Relaxed structures: P63/mmc Co(0001) on Fm-3m NiO(100)

10 cells of Co(0001) on 3 of NiO(100), with [5-4-10] along [01-3]; the film is strained by +0.9% and −2.9% in the plane and +1.1% along its normal. The learned potential PET-MAD placed the film on the substrate, for up to three pairs of terminations. DFT then relaxed up to 6 Å on each side of the interface, with the rest of the substrate held and the rest of the film rigid, and the same atoms of each slab alone.

The interface (Co60Ni54O54), relaxed in r2SCAN+rVV10:
168
Lattice="2.9364 5.8625 0 -5.8727 5.8625 0 0 0 43.2" pbc="T T F"
Ni -0.003 2.907 6.821
O -1.471 4.373 6.806
O 1.465 4.373 6.806
Ni -2.939 5.839 6.818
Ni -0.003 5.839 6.818
O -4.407 7.304 6.806
O -1.47 7.304 6.806
O 1.466 7.304 6.806
Ni -2.939 8.77 6.821
Ni -0.003 8.77 6.821
O -1.471 10.235 6.806
Ni -2.939 11.701 6.818
O -0.003 2.906 8.938
Ni -1.471 4.372 8.917
Ni 1.466 4.372 8.917
O -2.938 5.838 8.935
O -0.002 5.838 8.935
Ni -4.407 7.304 8.917
Ni -1.471 7.304 8.917
Ni 1.465 7.304 8.917
O -2.939 8.769 8.938
O -0.003 8.769 8.938
Ni -1.471 10.235 8.917
O -2.938 11.7 8.935
Ni -0.001 2.906 11.02
O -1.469 4.371 11.038
O 1.467 4.371 11.038
Ni -2.938 5.838 11.02
Ni -0.001 5.837 11.02
O -4.405 7.303 11.038
O -1.469 7.303 11.038
O 1.467 7.303 11.038
Ni -2.937 8.769 11.02
Ni -0.001 8.769 11.02
O -1.469 10.234 11.038
Ni -2.938 11.7 11.02
O 0 2.906 13.13
Ni -1.468 4.371 13.13
Ni 1.468 4.371 13.13
O -2.936 5.837 13.13
O 0 5.837 13.13
Ni -4.404 7.303 13.13
Ni -1.468 7.303 13.13
Ni 1.468 7.303 13.13
O -2.936 8.768 13.13
O 0 8.768 13.13
Ni -1.468 10.234 13.13
O -2.936 11.699 13.13
Ni 0 2.911 15.204
O -1.468 4.376 15.204
O 1.468 4.376 15.204
Ni -2.936 5.842 15.204
Ni 0 5.842 15.204
O -4.404 7.308 15.204
O -1.468 7.308 15.204
O 1.468 7.308 15.204
Ni -2.936 8.773 15.204
Ni 0 8.773 15.204
O -1.468 10.239 15.204
Ni -2.936 11.704 15.204
O 0 2.916 17.279
Ni -1.468 4.381 17.279
Ni 1.468 4.381 17.279
O -2.936 5.847 17.279
O 0 5.847 17.279
Ni -4.404 7.313 17.279
Ni -1.468 7.313 17.279
Ni 1.468 7.313 17.279
O -2.936 8.778 17.279
O 0 8.778 17.279
Ni -1.468 10.244 17.279
O -2.936 11.71 17.279
Ni 0.009 2.895 19.377
O -1.457 4.362 19.365
O 1.479 4.36 19.376
Ni -2.929 5.829 19.371
Ni 0.013 5.828 19.37
O -4.396 7.298 19.37
O -1.456 7.296 19.367
O 1.478 7.296 19.375
Ni -2.925 8.758 19.373
Ni 0.011 8.761 19.374
O -1.46 10.224 19.371
Ni -2.926 11.693 19.377
O -2.914 5.817 21.446
Ni -1.443 7.27 21.445
O 0.019 2.87 21.475
Ni -1.451 4.345 21.452
Ni 1.496 4.337 21.456
O 0.032 5.805 21.457
Ni -4.382 7.272 21.473
Ni 1.488 7.271 21.477
O -2.909 8.737 21.472
O 0.023 8.728 21.469
Ni -1.445 10.214 21.466
O -2.922 11.675 21.465
O -1.439 4.328 23.471
O 1.51 4.319 23.547
O -1.403 7.248 23.512
O -4.375 7.279 23.517
O -1.444 10.206 23.497
Ni -2.91 2.904 23.599
Ni 0.022 2.866 23.604
Ni -2.906 5.805 23.634
Ni 0.023 5.752 23.584
O 1.47 7.23 23.588
Ni -2.894 8.725 23.588
Ni -2.917 11.653 23.633
Co -1.274 7.042 25.47
Co 1.752 4.156 25.634
Co 1.229 6.604 25.634
Co -0.603 4.751 25.9
Co -3.592 7.61 25.884
Co -1.733 9.419 25.884
Co 0.006 2.407 26.049
Co -2.328 2.997 26.031
Co -2.952 5.296 26.038
Co -5.276 5.879 26.026
Co 0.806 5.107 27.746
Co 0.153 7.401 27.763
Co -2.158 8.002 27.767
Co -2.768 10.348 27.838
Co -0.446 1.003 27.88
Co 1.385 2.798 27.856
Co -1.003 3.375 27.946
Co -3.375 3.928 27.938
Co -1.559 5.707 27.856
Co -3.941 6.299 27.94
Co 0.051 2.289 29.922
Co -2.31 2.866 29.909
Co 1.788 4.072 29.924
Co -0.536 4.657 29.901
Co -2.881 5.225 29.933
Co -5.244 5.809 29.917
Co 1.202 6.403 29.897
Co -1.14 7.005 29.917
Co -3.476 7.588 29.909
Co -1.739 9.329 29.912
Co -0.38 0.964 31.892
Co -0.967 3.309 31.892
Co -3.316 3.895 31.892
Co 0.795 5.067 31.892
Co -1.554 5.654 31.892
Co -3.903 6.24 31.892
Co 0.208 7.412 31.892
Co -2.141 7.999 31.892
Co -4.49 8.585 31.892
Co -2.728 10.344 31.892
Co 0.012 2.332 33.914
Co -2.337 2.918 33.914
Co 1.774 4.09 33.914
Co -0.575 4.677 33.914
Co -2.924 5.263 33.914
Co -5.273 5.849 33.914
Co 1.187 6.435 33.914
Co -1.162 7.022 33.914
Co -3.512 7.608 33.914
Co -1.75 9.367 33.914
Co -0.38 0.964 35.937
Co -0.967 3.309 35.937
Co -3.316 3.895 35.937
Co 0.795 5.067 35.937
Co -1.554 5.654 35.937
Co -3.903 6.24 35.937
Co 0.208 7.412 35.937
Co -2.141 7.999 35.937
Co -4.49 8.585 35.937
Co -2.728 10.344 35.937

The strained slab of P63/mmc Co(0001) alone (Co60), relaxed in r2SCAN+rVV10:
60
Lattice="2.9364 5.8625 0 -5.8727 5.8625 0 0 0 24" pbc="T T F"
Co 0.063 2.246 7.034
Co -2.286 2.832 7.034
Co 1.825 4.005 7.034
Co -0.524 4.591 7.034
Co -2.873 5.177 7.034
Co -5.223 5.763 7.034
Co 1.238 6.35 7.034
Co -1.112 6.936 7.034
Co -3.461 7.522 7.034
Co -1.699 9.281 7.034
Co -0.352 0.902 8.969
Co -0.939 3.247 8.969
Co -3.288 3.833 8.969
Co 0.822 5.006 8.969
Co -1.527 5.592 8.969
Co -3.876 6.178 8.969
Co 0.235 7.351 8.969
Co -2.114 7.937 8.969
Co -4.463 8.523 8.969
Co -2.701 10.282 8.969
Co 0.082 2.228 11.037
Co -2.267 2.814 11.037
Co 1.844 3.987 11.037
Co -0.505 4.573 11.037
Co -2.854 5.159 11.037
Co -5.203 5.745 11.037
Co 1.257 6.332 11.037
Co -1.093 6.918 11.037
Co -3.442 7.504 11.037
Co -1.68 9.263 11.037
Co -0.336 0.886 13.011
Co -0.924 3.231 13.011
Co -3.273 3.818 13.011
Co 0.838 4.99 13.011
Co -1.511 5.576 13.011
Co -3.86 6.163 13.011
Co 0.251 7.335 13.011
Co -2.098 7.921 13.011
Co -4.447 8.508 13.011
Co -2.685 10.266 13.011
Co 0.055 2.254 15.034
Co -2.294 2.841 15.034
Co 1.817 4.013 15.034
Co -0.532 4.599 15.034
Co -2.881 5.186 15.034
Co -5.23 5.772 15.034
Co 1.23 6.358 15.034
Co -1.119 6.944 15.034
Co -3.469 7.531 15.034
Co -1.707 9.289 15.034
Co -0.336 0.886 17.056
Co -0.924 3.231 17.056
Co -3.273 3.818 17.056
Co 0.838 4.99 17.056
Co -1.511 5.576 17.056
Co -3.86 6.163 17.056
Co 0.251 7.335 17.056
Co -2.098 7.921 17.056
Co -4.447 8.508 17.056
Co -2.685 10.266 17.056
